Relaxed surfaces of BaCuSeF (P4/nmm)

Miller indices refer to the conventional cell with roughly a = 4.2 Å, c = 9.3 Å. A slab's termination, or an adsorbate's site, needn't be the most stable one. Unless it was free, the lattice is the bulk crystal's, which may come from another functional.

A (102) slab (8 Ba, 8 Cu, 8 F and 8 Se atoms), relaxed in r2SCAN:
32
Lattice="4.2216 0 0 0 12.4662 0 0 0 26.6707" pbc="T T F"
F 3.166 11.658 7.877
Se 3.166 2.956 8.477
Cu 3.166 5.328 8.489
Ba 3.166 9.151 8.495
Se 1.055 6.553 8.712
Ba 1.055 0.452 8.867
Cu 1.055 3.981 9.446
F 1.055 10.292 9.405
Cu 3.166 2.659 10.914
F 3.166 8.918 10.997
Ba 3.166 6.312 11.531
Se 3.166 0.209 11.608
Se 1.055 3.7 11.976
Ba 1.055 10.099 12.111
Cu 1.055 1.256 12.515
F 1.055 7.49 12.542
F 3.166 6.005 14.128
Cu 3.166 12.239 14.155
Ba 3.166 3.397 14.559
Se 3.166 9.796 14.695
Se 1.055 0.821 15.063
Ba 1.055 7.184 15.14
F 1.055 4.578 15.674
Cu 1.055 10.836 15.756
Cu 3.166 9.515 17.224
F 3.166 3.204 17.266
Ba 3.166 0.578 17.803
Se 3.166 6.942 17.959
Ba 1.055 4.344 18.175
Cu 1.055 8.168 18.182
Se 1.055 10.539 18.194
F 1.055 1.838 18.794

A (101) slab (6 Ba, 6 Cu, 6 F and 6 Se atoms), relaxed in r2SCAN with the first 8 atoms held:
24
Lattice="4.2216 0 0 0 10.0966 0 0 0 26.5503" pbc="T T F"
Se 3.166 9.91 11.735
Cu 1.055 1.077 12.316
F 3.166 6.125 12.316
Ba 1.055 7.551 12.973
Ba 3.166 3.817 13.578
Cu 3.166 0.194 14.234
F 1.055 5.243 14.234
Se 1.055 1.458 14.815
Se 3.166 1.822 8
F 3.166 7.851 8.454
Cu 1.055 2.411 8.979
Ba 1.055 9.281 8.977
Ba 3.166 5.555 9.754
F 1.055 6.944 10.283
Cu 3.166 1.834 10.43
Se 1.055 3.38 11.163
Se 3.166 7.988 15.387
Cu 1.055 9.533 16.121
F 3.166 4.424 16.268
Ba 1.055 5.812 16.796
Ba 3.166 2.086 17.573
Cu 3.166 8.956 17.572
F 1.055 3.517 18.096
Se 1.055 9.545 18.55

A (100) slab (6 Ba, 6 Cu, 6 F and 6 Se atoms), relaxed in r2SCAN with the first 8 atoms held:
24
Lattice="4.2216 0 0 0 9.1716 0 0 0 26.3539" pbc="T T F"
F 1.055 0 12.122
Ba 3.166 1.57 12.122
Cu 1.055 4.586 12.122
Se 3.166 5.977 12.122
F 3.166 0 14.232
Se 1.055 3.195 14.232
Cu 3.166 4.586 14.232
Ba 1.055 7.602 14.232
F 1.055 0.524 7.717
Se 3.166 5.638 7.802
Ba 3.166 1.902 7.936
Cu 1.055 4.786 8.541
F 3.166 0.103 9.824
Ba 1.055 7.792 9.765
Cu 3.166 4.783 10.073
Se 1.055 3.025 10.155
Se 3.166 6.147 16.199
Cu 1.055 4.388 16.281
F 1.055 9.069 16.53
Ba 3.166 1.38 16.589
Cu 3.166 4.386 17.813
Ba 1.055 7.27 18.418
Se 1.055 3.533 18.552
F 3.166 8.648 18.637

A (112) slab (10 Ba, 10 Cu, 10 F and 10 Se atoms), relaxed in r2SCAN:
40
Lattice="5.9702 0 0 0 10.9436 0 0 0 26.7911" pbc="T T F"
Se 0 3.996 7.958
Ba 2.985 9.834 8.137
F 1.617 7.76 8.332
F 4.353 7.76 8.332
Ba 2.985 5.546 8.638
Se 0 0.066 8.782
Cu 1.239 2.193 8.912
Cu 4.731 2.193 8.912
Ba 0 8.066 10.292
Se 2.985 2.453 10.463
F 1.549 6.035 10.82
F 4.421 6.035 10.82
Cu 1.32 0.495 10.948
Cu 4.651 0.495 10.948
Ba 0 4.014 11.34
Se 2.985 9.585 11.39
Ba 2.985 6.591 12.949
Se 0 0.978 13.006
F 1.541 4.43 13.396
F 4.429 4.43 13.396
Cu 1.425 9.901 13.396
Cu 4.545 9.901 13.396
Ba 2.985 2.268 13.842
Se 0 7.881 13.785
Se 2.985 10.218 15.401
Ba 0 4.846 15.451
Cu 1.32 8.364 15.843
Cu 4.651 8.364 15.843
F 1.549 2.825 15.971
F 4.421 2.825 15.971
Se 2.985 6.407 16.328
Ba 0 0.794 16.499
Cu 1.239 6.666 17.88
Cu 4.731 6.666 17.88
Se 0 8.793 18.009
Ba 2.985 3.313 18.153
F 1.617 1.099 18.459
F 4.353 1.099 18.459
Ba 2.985 9.968 18.654
Se 0 4.863 18.833
